Relaxed structures from a DFT study of Bi on P's site at the coherent twin boundary on (111) in BP (F-43m); a rotation twin

They can include metastable forms, forms that only their symmetry keeps from distorting, and reference structures, such as a clean host or a free molecule. Many lattices were held, and may come from another functional. Learned potentials proposed many of the starting structures, and made any amorphous part.

A periodic cell with the fault and a point defect at one site (168 B, 1 Bi and 167 P atoms), relaxed in r2SCAN:
336
Lattice="9.6139 -5.5506 0 0 11.1011 0 0 0 36.678" pbc="T T T"
P 4.802 -2.771 1.922
P 8.009 -2.773 1.924
P -0.001 0.001 1.927
P 3.206 0.003 1.924
P 6.408 0.001 1.93
P 1.604 2.778 1.924
P 4.811 2.779 1.923
P 8.011 2.774 1.925
P -0.001 5.547 1.922
P 3.204 5.552 1.93
P 6.407 5.553 1.925
P 1.602 8.325 1.925
B 6.401 -3.694 2.57
B 1.604 -0.925 2.576
B 4.805 -0.923 2.583
B 8.011 -0.925 2.582
B -0.001 1.854 2.576
B 3.212 1.856 2.57
B 6.41 1.852 2.583
B 1.602 4.626 2.582
B 4.808 4.628 2.583
B 8.009 4.626 2.576
B -0.001 7.393 2.57
B 3.203 7.403 2.583
P 6.396 -3.692 4.525
P 1.605 -0.926 4.535
P 4.804 -0.922 4.547
P 8.01 -0.926 4.546
P -0.001 1.855 4.534
P 3.216 1.859 4.524
P 6.411 1.852 4.547
P 1.602 4.624 4.546
P 4.808 4.628 4.547
P 8.008 4.625 4.535
P -0.001 7.388 4.524
P 3.201 7.402 4.547
B 7.99 -4.612 5.163
B 9.613 -1.85 5.203
B 3.202 -1.848 5.203
B 6.405 -1.848 5.198
B 1.622 0.939 5.163
B 4.808 0.929 5.198
B 8.012 0.924 5.198
B 3.207 3.702 5.198
B 6.41 3.703 5.203
B 1.6 6.474 5.198
B 4.804 6.479 5.198
B -0.001 9.228 5.163
P 7.992 -4.613 7.108
P 1.62 0.937 7.108
P -0.001 9.231 7.109
P 3.201 -1.848 7.17
P 6.405 -1.85 7.163
P 4.807 0.929 7.163
P 8.012 0.924 7.163
P -0.001 3.699 7.17
P 3.207 3.701 7.163
P 6.411 3.703 7.17
P 1.6 6.475 7.163
P 4.806 6.479 7.163
B -0.001 0.002 7.559
B 4.803 -2.773 7.824
B 8.006 -2.777 7.823
B 3.203 0.007 7.823
B 6.408 0.001 7.823
B 9.613 -0.002 7.824
B 1.606 2.774 7.823
B 4.809 2.778 7.824
B 8.016 2.774 7.823
B 3.204 5.552 7.823
B 6.409 5.557 7.823
B 1.596 8.325 7.823
P 4.795 -2.768 9.814
P 7.968 -2.735 9.82
Bi -0.001 0.001 9.796
P 3.259 0.019 9.82
P 6.408 0.001 9.815
P 9.613 -0.011 9.813
P 7.999 2.72 9.82
P 1.645 2.816 9.82
P 4.817 2.783 9.814
P 3.204 5.552 9.815
P 6.353 5.57 9.82
P 1.614 8.27 9.82
B 3.195 -1.844 10.476
B 6.381 -1.821 10.476
B 4.844 0.936 10.476
B 7.999 0.888 10.476
B -0.001 3.692 10.476
B 3.231 3.73 10.476
B 6.417 3.706 10.476
B 1.612 6.439 10.476
B 4.768 6.486 10.476
B 7.802 -4.504 10.554
B 1.81 1.047 10.554
B -0.001 9.012 10.554
P 3.204 -1.85 12.438
P 6.401 -1.845 12.443
P 4.814 0.929 12.443
P 8.01 0.917 12.443
P -0.001 3.702 12.437
P 3.211 3.706 12.443
P 6.408 3.701 12.438
P 1.602 6.468 12.443
P 4.798 6.48 12.443
P 7.974 -4.603 12.47
P 1.639 0.948 12.47
P -0.001 9.209 12.47
B 6.387 -3.688 13.127
B 1.604 -0.926 13.088
B 4.804 -0.921 13.097
B 8.008 -0.928 13.096
B 9.613 1.826 13.127
B -0.001 1.854 13.087
B 3.226 1.863 13.127
B 6.413 1.851 13.097
B 1.604 4.622 13.096
B 4.808 4.63 13.097
B 8.008 4.625 13.088
B 3.199 7.401 13.097
P 6.396 -3.693 15.075
P 1.602 -0.925 15.054
P 4.805 -0.924 15.06
P 8.01 -0.928 15.059
P 0 1.85 15.054
P 3.217 1.857 15.075
P 6.411 1.851 15.06
P 1.602 4.623 15.059
P 4.808 4.627 15.06
P 8.011 4.626 15.054
P -0.001 7.386 15.075
P 3.201 7.401 15.06
B 4.798 -2.771 15.723
B 8.009 -2.776 15.713
B -0.001 0 15.707
B 3.205 0.001 15.713
B 6.409 0 15.712
B 1.604 2.774 15.713
B 4.814 2.779 15.723
B 8.012 2.774 15.713
B -0.001 5.541 15.722
B 3.204 5.55 15.712
B 6.408 5.552 15.713
B 1.6 8.324 15.714
P 8.012 -2.777 17.674
P 0 -0.001 17.67
P 3.204 -0.001 17.675
P 6.409 -0.001 17.674
P 1.601 2.774 17.674
P 4.811 2.777 17.68
P 8.011 2.775 17.675
P 0 5.545 17.679
P 3.204 5.549 17.674
P 6.409 5.549 17.675
P 1.602 8.326 17.675
P 4.802 8.327 17.679
B 6.408 -1.851 18.327
B 1.601 0.924 18.326
B 4.807 0.924 18.327
B 8.011 0.923 18.327
B 0 3.697 18.331
B 3.205 3.699 18.327
B 6.411 3.7 18.331
B 1.602 6.474 18.327
B 4.806 6.475 18.327
B 8.011 6.474 18.326
B -0.001 9.25 18.326
B 3.202 9.251 18.332
P 6.41 -1.851 20.288
P 1.602 0.924 20.287
P 4.807 0.923 20.288
P 8.011 0.924 20.288
P 0 3.698 20.29
P 3.204 3.699 20.288
P 6.41 3.699 20.29
P 1.603 6.474 20.288
P 4.807 6.474 20.288
P 8.012 6.474 20.287
P 0 9.25 20.287
P 3.204 9.25 20.29
B 4.807 -0.927 20.941
B 8.011 -0.926 20.941
B 0 1.848 20.941
B 3.204 1.848 20.94
B 6.409 1.848 20.941
B 1.602 4.624 20.941
B 4.807 4.624 20.941
B 8.012 4.624 20.941
B 0 7.4 20.94
B 3.205 7.399 20.941
B 6.409 7.399 20.94
B 1.602 10.175 20.941
P 6.41 -3.702 22.901
P 1.603 -0.926 22.901
P 4.808 -0.926 22.902
P 8.012 -0.926 22.901
P 0.001 1.849 22.901
P 3.205 1.849 22.901
P 6.41 1.849 22.902
P 1.603 4.625 22.901
P 4.807 4.624 22.902
P 8.013 4.625 22.901
P 0.001 7.4 22.901
P 3.206 7.399 22.901
B 4.808 -2.777 23.554
B 8.012 -2.776 23.553
B 0.001 -0.001 23.554
B 3.205 -0.001 23.554
B 6.41 -0.001 23.554
B 1.603 2.774 23.554
B 4.807 2.774 23.554
B 8.012 2.774 23.553
B 0 5.55 23.554
B 3.205 5.549 23.554
B 6.41 5.549 23.553
B 1.603 8.325 23.553
P 4.808 -2.776 25.513
P 8.012 -2.775 25.512
P 0.001 0 25.513
P 3.205 0 25.513
P 6.41 0 25.513
P 1.603 2.775 25.513
P 4.808 2.775 25.513
P 8.013 2.775 25.513
P 0.001 5.551 25.513
P 3.206 5.55 25.513
P 6.41 5.55 25.512
P 1.603 8.326 25.512
B 8.013 -4.626 26.166
B 3.206 -1.851 26.167
B 6.41 -1.85 26.167
B 1.603 0.925 26.167
B 4.808 0.925 26.167
B 8.012 0.925 26.167
B 0.001 3.7 26.166
B 3.205 3.7 26.167
B 6.41 3.7 26.167
B 1.603 6.475 26.167
B 4.808 6.475 26.167
B 0.001 9.251 26.166
P 8.012 -4.625 28.15
P 1.603 0.926 28.15
P 0.001 9.251 28.15
P 3.205 -1.85 28.15
P 6.41 -1.85 28.15
P 4.808 0.926 28.15
P 8.012 0.925 28.15
P 0.001 3.701 28.15
P 3.206 3.701 28.15
P 6.41 3.701 28.15
P 1.603 6.476 28.15
P 4.808 6.476 28.15
B 4.808 -2.775 28.808
B 8.012 -2.775 28.808
B 0.001 0.001 28.807
B 3.205 0.001 28.808
B 6.41 0.001 28.808
B 1.603 2.776 28.808
B 4.808 2.776 28.808
B 8.013 2.776 28.808
B 0.001 5.551 28.808
B 3.206 5.551 28.808
B 6.41 5.551 28.808
B 1.603 8.326 28.808
P 4.807 -2.774 30.765
P 8.012 -2.774 30.765
P 0 0.001 30.764
P 3.205 0.001 30.765
P 6.41 0.001 30.765
P 1.603 2.776 30.765
P 4.808 2.777 30.766
P 8.012 2.776 30.765
P 0.001 5.551 30.765
P 3.205 5.552 30.765
P 6.41 5.552 30.765
P 1.603 8.327 30.765
B 6.41 -3.699 31.418
B 1.603 -0.924 31.417
B 4.808 -0.923 31.418
B 8.012 -0.924 31.418
B 0.001 1.851 31.417
B 3.205 1.852 31.418
B 6.41 1.852 31.418
B 1.603 4.627 31.418
B 4.808 4.627 31.418
B 8.013 4.627 31.417
B 0.001 7.402 31.418
B 3.205 7.402 31.418
P 6.409 -3.699 33.378
P 1.602 -0.923 33.377
P 4.807 -0.923 33.378
P 8.012 -0.924 33.378
P 0 1.851 33.377
P 3.205 1.852 33.378
P 6.41 1.852 33.378
P 1.603 4.627 33.377
P 4.807 4.627 33.378
P 8.012 4.627 33.377
P 0 7.402 33.378
P 3.205 7.402 33.378
B 8.012 -4.624 34.03
B 3.204 -1.848 34.029
B 6.409 -1.848 34.03
B 1.602 0.927 34.03
B 4.808 0.927 34.031
B 8.012 0.927 34.031
B 0 3.701 34.029
B 3.205 3.702 34.031
B 6.41 3.703 34.029
B 1.603 6.477 34.03
B 4.807 6.478 34.031
B 0 9.253 34.03
P 8.011 -4.624 35.991
P 3.203 -1.848 35.988
P 6.408 -1.848 35.991
P 1.602 0.927 35.991
P 4.808 0.927 35.991
P 8.011 0.925 35.991
P 0 3.701 35.988
P 3.205 3.703 35.991
P 6.41 3.702 35.989
P 1.602 6.476 35.991
P 4.806 6.478 35.991
P 0 9.252 35.991
B 4.804 -2.772 36.641
B 8.011 -2.773 36.642
B 0 0.002 36.644
B 3.205 0.002 36.642
B 6.409 0.002 36.646
B 1.603 2.778 36.642
B 4.81 2.779 36.642
B 8.011 2.776 36.642
B 0 5.549 36.641
B 3.205 5.552 36.646
B 6.408 5.552 36.643
B 1.602 8.327 36.643

A periodic cell with the fault and a point defect at one site (168 B, 1 Bi and 167 P atoms), relaxed in r2SCAN:
336
Lattice="9.6139 -5.5506 0 0 11.1011 0 0 0 36.678" pbc="T T T"
P 8.001 -2.771 1.906
P 3.21 -0.005 1.919
P 6.411 -0.001 1.928
P 1.604 2.778 1.919
P 4.82 2.78 1.906
P 8.014 2.773 1.928
P 0.001 5.548 1.928
P 3.207 5.548 1.928
P 6.411 5.549 1.928
P 9.611 5.546 1.919
P 1.604 8.309 1.906
P 4.808 8.323 1.928
B 9.593 -3.69 2.546
B 3.228 1.861 2.546
B 1.604 10.148 2.546
B 6.41 -3.702 2.581
B 4.81 -0.928 2.583
B 8.012 -0.927 2.581
B 6.411 1.849 2.581
B 1.604 4.625 2.583
B 4.809 4.623 2.581
B 8.011 4.622 2.583
B 0.002 7.398 2.581
B 3.206 7.398 2.581
P 6.412 -3.703 4.548
P 9.595 -3.69 4.492
P 4.812 -0.929 4.549
P 8.014 -0.927 4.548
P 6.408 1.847 4.548
P 3.224 1.86 4.492
P 1.603 4.629 4.549
P 4.806 4.623 4.548
P 8.008 4.622 4.549
P 0.001 7.402 4.548
P 3.206 7.402 4.548
P 1.603 10.153 4.492
B 1.603 0.924 4.935
B 6.415 -1.854 5.208
B 3.209 -1.847 5.206
B 4.806 0.918 5.206
B 8.012 0.924 5.204
B 0.006 3.701 5.206
B 3.2 3.701 5.206
B 6.405 3.696 5.208
B 9.61 3.703 5.206
B 1.603 6.481 5.208
B 4.808 6.474 5.204
B 8.014 6.469 5.206
P 6.419 -1.856 7.174
P 9.6 -1.797 7.182
Bi 1.602 0.925 7.155
P 4.859 0.911 7.182
P 8.012 0.925 7.17
P 6.399 3.694 7.174
P 9.575 3.662 7.182
P 3.218 3.753 7.182
P 1.603 6.487 7.174
P 4.808 6.475 7.169
P 7.959 6.461 7.182
P 3.243 9.212 7.182
B 8.019 -2.779 7.838
B 6.448 -0.006 7.828
B 9.601 0.037 7.828
B 7.986 2.746 7.828
B 4.799 2.771 7.838
B 6.371 5.544 7.829
B 3.218 5.587 7.828
B 1.602 8.334 7.838
B 4.832 8.296 7.828
B 3.412 -0.12 7.92
B 1.602 3.015 7.919
B 9.406 5.431 7.919
P 8.014 -2.776 9.827
P 6.418 0 9.821
P 9.61 0.011 9.821
P 4.803 2.775 9.827
P 8.005 2.77 9.821
P 3.207 5.561 9.821
P 6.4 5.55 9.821
P 1.602 8.332 9.827
P 4.812 8.32 9.821
P 3.239 -0.019 9.857
P 1.601 2.818 9.857
P 9.578 5.532 9.857
B 6.411 -1.85 10.481
B 9.605 -1.835 10.5
B 1.601 0.927 10.458
B 4.821 0.927 10.5
B 8.011 0.927 10.487
B 3.212 3.715 10.5
B 6.405 3.7 10.482
B 9.606 3.689 10.5
B 1.602 6.481 10.482
B 4.806 6.477 10.487
B 7.996 6.478 10.5
B 3.211 9.239 10.5
P 6.408 -1.847 12.444
P 1.601 0.928 12.429
P 8.01 0.928 12.447
P 6.409 3.703 12.444
P 1.601 6.478 12.444
P 4.806 6.478 12.447
P 8.002 -4.62 12.452
P 9.607 -1.841 12.452
P 4.814 0.93 12.452
P 3.21 3.709 12.452
P 9.61 3.695 12.452
P 3.206 9.245 12.452
B 6.404 -3.695 13.103
B 9.612 -3.697 13.092
B 1.601 -0.924 13.092
B 4.807 -0.923 13.099
B 8.006 -0.92 13.103
B 9.613 1.849 13.103
B 3.204 1.854 13.092
B 6.412 1.855 13.103
B 1.601 4.63 13.099
B 4.809 4.63 13.103
B 8.009 4.628 13.099
B 3.203 7.399 13.103
P 6.406 -3.696 15.061
P 1.601 -0.921 15.055
P 4.806 -0.922 15.059
P 8.008 -0.921 15.061
P -0.001 1.853 15.055
P 3.203 1.853 15.055
P 6.41 1.855 15.061
P 9.613 1.851 15.061
P 1.601 4.63 15.06
P 4.808 4.63 15.061
P 8.01 4.629 15.06
P 3.203 7.402 15.061
B 9.613 -5.547 15.709
B 4.804 -2.772 15.714
B 8.01 -2.772 15.71
B 3.203 0.004 15.709
B 6.407 0.004 15.714
B 9.612 0.003 15.714
B 1.601 2.779 15.709
B 4.805 2.779 15.71
B 8.011 2.779 15.714
B 3.204 5.553 15.714
B 6.408 5.555 15.714
B 1.601 8.329 15.71
P 9.613 -5.547 17.67
P 4.805 -2.772 17.673
P 8.011 -2.772 17.671
P 3.203 0.004 17.67
P 6.408 0.004 17.673
P 9.612 0.003 17.673
P 1.601 2.779 17.67
P 4.805 2.778 17.671
P 8.011 2.779 17.673
P 3.203 5.554 17.673
P 6.408 5.554 17.673
P 1.601 8.33 17.671
B 8.011 -4.622 18.324
B 3.203 -1.846 18.324
B 6.408 -1.847 18.324
B 9.613 -1.847 18.324
B 1.601 0.929 18.324
B 4.805 0.928 18.324
B 8.01 0.929 18.325
B 3.203 3.703 18.324
B 6.407 3.704 18.324
B 9.613 3.704 18.324
B 1.601 6.479 18.324
B 4.805 6.479 18.325
P 8.011 -4.622 20.284
P 3.203 -1.847 20.284
P 6.408 -1.847 20.284
P 9.613 -1.847 20.284
P 1.601 0.928 20.284
P 4.805 0.928 20.285
P 8.01 0.928 20.285
P 3.203 3.703 20.284
P 6.408 3.703 20.285
P 9.613 3.704 20.284
P 1.601 6.479 20.284
P 4.806 6.479 20.285
B 6.408 -3.698 20.937
B 9.613 -3.697 20.937
B 1.601 -0.922 20.937
B 4.806 -0.922 20.937
B 8.01 -0.922 20.937
B 3.203 1.853 20.937
B 6.408 1.853 20.937
B 9.613 1.854 20.937
B 1.601 4.629 20.937
B 4.805 4.628 20.937
B 8.01 4.628 20.937
B 3.203 7.404 20.937
P 6.409 -3.698 22.897
P 1.602 -0.923 22.897
P 4.806 -0.923 22.897
P 8.011 -0.923 22.897
P -0.001 1.853 22.897
P 3.204 1.852 22.897
P 6.408 1.852 22.897
P 1.601 4.628 22.897
P 4.806 4.628 22.897
P 8.011 4.628 22.897
P -0.001 7.403 22.897
P 3.204 7.403 22.897
B 4.806 -2.773 23.549
B 8.011 -2.773 23.549
B -0.001 0.002 23.549
B 3.204 0.002 23.549
B 6.409 0.002 23.549
B 1.601 2.777 23.549
B 4.806 2.777 23.55
B 8.011 2.777 23.549
B -0.001 5.553 23.549
B 3.204 5.553 23.549
B 6.408 5.553 23.549
B 1.602 8.328 23.55
P 4.807 -2.774 25.508
P 8.011 -2.774 25.508
P 0 0.001 25.508
P 3.204 0.001 25.508
P 6.409 0.001 25.508
P 1.602 2.777 25.508
P 4.806 2.776 25.508
P 8.011 2.777 25.508
P 0 5.552 25.508
P 3.204 5.552 25.508
P 6.409 5.552 25.508
P 1.602 8.327 25.508
B 8.011 -4.625 26.162
B 3.204 -1.849 26.162
B 6.409 -1.849 26.162
B 1.602 0.926 26.162
B 4.807 0.926 26.162
B 8.011 0.926 26.162
B 0 3.701 26.162
B 3.204 3.701 26.162
B 6.409 3.701 26.162
B 1.602 6.477 26.162
B 4.807 6.477 26.162
B 0 9.252 26.162
P 8.012 -4.626 28.145
P 3.205 -1.85 28.145
P 6.41 -1.851 28.146
P 1.603 0.925 28.145
P 4.807 0.925 28.145
P 8.012 0.925 28.145
P 0.001 3.7 28.145
P 3.205 3.7 28.145
P 6.41 3.7 28.146
P 1.603 6.475 28.146
P 4.807 6.475 28.145
P 0 9.251 28.145
B 4.808 -2.776 28.803
B 8.012 -2.776 28.803
B 0.001 0 28.803
B 3.205 0 28.803
B 6.41 0 28.803
B 1.603 2.775 28.803
B 4.808 2.775 28.803
B 8.012 2.775 28.803
B 0.001 5.55 28.803
B 3.205 5.55 28.803
B 6.41 5.55 28.803
B 1.603 8.325 28.803
P 4.808 -2.777 30.76
P 8.013 -2.777 30.761
P 0.001 -0.001 30.76
P 3.205 -0.001 30.76
P 6.41 -0.001 30.76
P 1.604 2.773 30.76
P 4.808 2.774 30.761
P 8.013 2.774 30.76
P 0.001 5.549 30.76
P 3.206 5.549 30.76
P 6.411 5.549 30.76
P 1.603 8.324 30.761
B 6.41 -3.702 31.413
B 1.604 -0.927 31.413
B 4.808 -0.926 31.412
B 8.013 -0.926 31.413
B 0.002 1.849 31.413
B 3.206 1.848 31.413
B 6.411 1.849 31.413
B 1.604 4.623 31.412
B 4.809 4.624 31.413
B 8.014 4.624 31.412
B 0.001 7.399 31.413
B 3.206 7.399 31.413
P 4.808 -0.927 33.371
P 8.012 -0.927 33.373
P 0.001 1.848 33.374
P 3.206 1.848 33.374
P 6.412 1.848 33.373
P 1.604 4.622 33.371
P 4.809 4.624 33.373
P 8.014 4.624 33.371
P 0.002 7.397 33.373
P 3.206 7.398 33.373
P 6.41 7.399 33.373
P 1.604 10.173 33.374
B 6.408 -1.851 34.024
B 1.604 0.923 34.027
B 4.81 0.923 34.025
B 8.013 0.923 34.027
B 0.002 3.699 34.025
B 3.207 3.699 34.025
B 6.414 3.699 34.023
B 1.604 6.47 34.023
B 4.809 6.473 34.027
B 8.013 6.473 34.025
B 0.001 9.248 34.025
B 3.207 9.248 34.025
P 6.407 -1.85 35.982
P 1.604 0.922 35.988
P 4.81 0.923 35.985
P 8.013 0.922 35.989
P 0 3.699 35.985
P 3.208 3.699 35.985
P 6.415 3.7 35.982
P 1.604 6.468 35.982
P 4.809 6.473 35.989
P 8.011 6.474 35.985
P 0.002 9.246 35.985
P 3.206 9.246 35.985
B 8.006 -2.773 36.63
B 3.209 -0.004 36.638
B 6.411 -0.002 36.642
B 1.604 2.775 36.638
B 4.816 2.777 36.63
B 8.014 2.773 36.642
B 0.002 5.548 36.642
B 3.207 5.548 36.642
B 6.411 5.548 36.642
B 1.604 8.314 36.63
B 4.808 8.323 36.642
B 0 11.097 36.638

A periodic cell with the fault and a point defect at one site (168 B, 1 Bi and 167 P atoms), relaxed in r2SCAN:
336
Lattice="9.6139 -5.5506 0 0 11.1011 0 0 0 36.678" pbc="T T T"
P 4.806 -2.775 1.927
P 8.011 -2.774 1.928
P 0 0 1.929
P 3.205 0 1.929
P 6.409 0.001 1.927
P 1.603 2.776 1.929
P 4.808 2.776 1.928
P 8.013 2.776 1.927
P 0 5.55 1.927
P 3.205 5.55 1.927
P 6.41 5.552 1.928
P 1.603 8.325 1.928
B 6.408 -3.699 2.58
B 1.603 -0.925 2.581
B 4.808 -0.925 2.581
B 8.01 -0.924 2.58
B 0 1.851 2.581
B 3.206 1.851 2.581
B 6.411 1.852 2.58
B 1.603 4.626 2.581
B 4.809 4.627 2.58
B 8.012 4.626 2.581
B 0 7.399 2.58
B 3.205 7.399 2.58
P 6.407 -3.698 4.54
P 9.613 -3.699 4.541
P 4.808 -0.925 4.541
P 8.009 -0.923 4.54
P 3.207 1.852 4.541
P 6.412 1.852 4.54
P 1.603 4.626 4.541
P 4.81 4.627 4.54
P 8.012 4.626 4.541
P 0 7.398 4.54
P 3.205 7.398 4.54
P 1.603 10.174 4.541
B 8.007 -4.623 5.19
B 6.409 -1.849 5.197
B 9.61 -1.847 5.19
B 1.603 0.926 5.191
B 4.812 0.928 5.19
B 8.012 0.926 5.197
B 3.21 3.704 5.19
B 6.411 3.701 5.197
B 1.603 6.475 5.197
B 4.808 6.476 5.197
B 0 9.246 5.19
B 3.206 9.246 5.19
P 9.61 -1.843 7.146
P 1.603 0.925 7.148
P 4.815 0.926 7.146
P 3.21 3.707 7.146
P 9.611 3.693 7.146
P 8.004 6.477 7.146
P 3.208 9.244 7.146
P 6.41 -1.85 7.159
P 8.012 0.925 7.16
P 6.409 3.7 7.159
P 1.603 6.476 7.159
P 4.807 6.476 7.16
B 4.808 -2.776 7.815
B 8.013 -2.775 7.812
B 3.224 -0.011 7.78
B 6.411 0.001 7.815
B 1.603 2.798 7.78
B 4.807 2.775 7.812
B 8.012 2.774 7.815
B 9.595 5.54 7.78
B 0 5.552 7.815
B 3.206 5.552 7.815
B 6.408 5.551 7.815
B 1.603 8.327 7.812
P 8.008 -2.773 9.801
P 3.222 -0.01 9.751
P 6.409 0.003 9.805
P 9.613 -0.002 9.804
P 1.603 2.795 9.751
P 4.812 2.778 9.801
P 8.015 2.775 9.805
P 3.207 5.549 9.805
P 9.598 5.541 9.751
P 6.411 5.554 9.804
P 1.603 8.321 9.801
P 4.805 8.326 9.804
B 1.603 0.925 10.218
B 8.014 -4.619 10.465
B 9.61 -1.854 10.465
B 6.405 -1.847 10.466
B 4.806 0.932 10.465
B 8.012 0.925 10.469
B 3.21 3.696 10.465
B 6.415 3.703 10.466
B 1.603 6.47 10.466
B 4.808 6.476 10.469
B 0.007 9.249 10.465
B 3.199 9.249 10.465
P 6.4 -1.845 12.43
P 9.575 -1.811 12.438
Bi 1.603 0.925 12.436
P 4.861 0.94 12.438
P 8.012 0.925 12.434
P 9.601 3.646 12.438
P 3.245 3.739 12.438
P 6.42 3.706 12.43
P 1.603 6.464 12.43
P 4.808 6.475 12.434
P 7.959 6.491 12.438
P 3.219 9.197 12.438
B 4.801 -0.921 13.091
B 7.986 -0.898 13.088
B 9.604 1.814 13.088
B 6.447 1.859 13.088
B 1.603 4.618 13.091
B 8.019 4.629 13.091
B 4.834 4.653 13.088
B 3.216 7.364 13.088
B 6.373 7.409 13.088
B 9.405 -3.579 13.174
B 3.415 1.971 13.174
B 1.603 9.933 13.174
P 6.403 -3.697 15.059
P 9.575 -3.678 15.09
P 4.809 -0.926 15.054
P 8.005 -0.921 15.059
P 3.245 1.873 15.091
P 6.417 1.854 15.059
P 1.603 4.627 15.054
P 4.814 4.63 15.059
P 8.011 4.625 15.054
P 0 7.393 15.059
P 3.206 7.393 15.059
P 1.603 10.13 15.091
B 7.989 -2.762 15.746
B 3.208 -0.002 15.705
B 6.408 0.004 15.713
B 9.612 -0.004 15.713
B 1.603 2.779 15.705
B 4.83 2.788 15.746
B 8.016 2.775 15.713
B 3.208 5.547 15.713
B 9.611 5.549 15.705
B 6.411 5.554 15.713
B 1.603 8.299 15.746
B 4.803 8.325 15.713
P 4.805 -2.775 17.676
P 7.998 -2.768 17.693
P 0 0 17.671
P 3.205 0 17.671
P 6.408 0.002 17.676
P 1.603 2.775 17.671
P 4.821 2.783 17.693
P 8.014 2.776 17.676
P 0 5.548 17.676
P 3.206 5.548 17.676
P 6.412 5.552 17.676
P 1.603 8.31 17.693
B 8.011 -4.624 18.33
B 9.612 -1.851 18.33
B 6.401 -1.846 18.34
B 1.603 0.925 18.324
B 4.808 0.926 18.33
B 8.012 0.925 18.328
B 3.207 3.7 18.33
B 6.418 3.705 18.34
B 1.603 6.466 18.34
B 4.807 6.475 18.328
B 0.002 9.249 18.33
B 3.204 9.249 18.33
P 8.012 -4.626 20.291
P 3.205 -1.85 20.291
P 6.405 -1.848 20.296
P 1.603 0.925 20.287
P 4.807 0.925 20.291
P 8.012 0.925 20.29
P 0.001 3.7 20.291
P 3.205 3.7 20.291
P 6.414 3.703 20.296
P 1.603 6.47 20.296
P 4.807 6.476 20.29
P 0 9.251 20.291
B 6.409 -3.7 20.944
B 1.602 -0.925 20.943
B 4.805 -0.924 20.948
B 8.011 -0.925 20.944
B 0 1.85 20.943
B 3.204 1.85 20.943
B 6.41 1.85 20.944
B 1.602 4.623 20.948
B 4.808 4.626 20.943
B 8.014 4.626 20.948
B 0 7.4 20.944
B 3.205 7.4 20.944
P 6.409 -3.701 22.904
P 1.602 -0.925 22.904
P 4.806 -0.925 22.907
P 8.012 -0.925 22.904
P 0 1.85 22.904
P 3.204 1.85 22.904
P 6.41 1.85 22.904
P 1.602 4.624 22.906
P 4.807 4.625 22.904
P 8.013 4.626 22.906
P 0 7.4 22.904
P 3.205 7.4 22.904
B 4.807 -2.776 23.557
B 8.012 -2.776 23.556
B 0.001 0 23.558
B 3.204 0 23.558
B 6.409 0 23.557
B 1.602 2.774 23.558
B 4.807 2.775 23.556
B 8.012 2.775 23.557
B 0 5.55 23.557
B 3.205 5.55 23.557
B 6.409 5.55 23.557
B 1.602 8.326 23.556
P 4.807 -2.776 25.516
P 8.012 -2.776 25.515
P 0 0 25.516
P 3.204 0 25.517
P 6.409 0 25.516
P 1.602 2.774 25.516
P 4.807 2.775 25.515
P 8.012 2.775 25.516
P 0 5.55 25.516
P 3.205 5.55 25.516
P 6.409 5.55 25.516
P 1.602 8.326 25.515
B 8.011 -4.626 26.17
B 3.204 -1.851 26.17
B 6.409 -1.851 26.17
B 1.602 0.925 26.171
B 4.807 0.925 26.17
B 8.011 0.925 26.17
B 0 3.7 26.17
B 3.204 3.7 26.17
B 6.409 3.7 26.17
B 1.602 6.476 26.17
B 4.807 6.475 26.17
B 0 9.251 26.17
P 8.011 -4.626 28.153
P 3.204 -1.851 28.153
P 6.409 -1.851 28.153
P 1.602 0.925 28.154
P 4.807 0.925 28.153
P 8.011 0.925 28.153
P 0 3.7 28.153
P 3.204 3.7 28.153
P 6.409 3.7 28.153
P 1.602 6.475 28.153
P 4.807 6.475 28.153
P 0 9.251 28.153
B 4.807 -2.776 28.811
B 8.011 -2.776 28.811
B 0 0 28.811
B 3.205 0 28.811
B 6.409 0 28.811
B 1.602 2.775 28.811
B 4.807 2.775 28.811
B 8.011 2.775 28.811
B 0 5.55 28.811
B 3.204 5.55 28.811
B 6.409 5.55 28.811
B 1.602 8.326 28.811
P 4.807 -2.775 30.768
P 8.011 -2.775 30.768
P 0 0 30.768
P 3.204 0 30.769
P 6.409 0 30.768
P 1.602 2.775 30.769
P 4.807 2.775 30.768
P 8.011 2.775 30.768
P 0 5.55 30.768
P 3.204 5.551 30.768
P 6.409 5.55 30.768
P 1.602 8.326 30.768
B 6.409 -3.7 31.421
B 1.602 -0.925 31.421
B 4.807 -0.925 31.421
B 8.011 -0.925 31.421
B 0 1.85 31.421
B 3.204 1.85 31.421
B 6.409 1.85 31.421
B 1.602 4.625 31.421
B 4.807 4.625 31.421
B 8.011 4.625 31.421
B 0 7.401 31.421
B 3.204 7.401 31.421
P 6.409 -3.7 33.381
P 1.602 -0.925 33.381
P 4.807 -0.925 33.381
P 8.011 -0.925 33.381
P 0 1.85 33.381
P 3.204 1.85 33.381
P 6.409 1.85 33.381
P 1.602 4.626 33.381
P 4.807 4.626 33.381
P 8.011 4.626 33.381
P 0 7.401 33.381
P 3.204 7.401 33.381
B 8.012 -4.625 34.033
B 3.204 -1.85 34.033
B 6.409 -1.85 34.033
B 1.602 0.925 34.033
B 4.807 0.925 34.033
B 8.011 0.925 34.033
B 0 3.701 34.033
B 3.205 3.701 34.033
B 6.409 3.701 34.033
B 1.602 6.476 34.033
B 4.807 6.476 34.033
B 0 9.251 34.033
P 8.012 -4.625 35.993
P 3.204 -1.85 35.993
P 6.409 -1.85 35.993
P 1.602 0.925 35.994
P 4.807 0.926 35.993
P 8.012 0.925 35.993
P 0 3.701 35.993
P 3.205 3.701 35.994
P 6.409 3.701 35.993
P 1.602 6.476 35.993
P 4.807 6.476 35.993
P 0 9.251 35.993
B 4.807 -2.775 36.646
B 8.011 -2.775 36.646
B 0 0 36.646
B 3.205 0 36.646
B 6.409 0.001 36.646
B 1.603 2.776 36.646
B 4.807 2.776 36.646
B 8.012 2.776 36.646
B 0 5.551 36.646
B 3.205 5.551 36.646
B 6.41 5.551 36.646
B 1.602 8.326 36.646
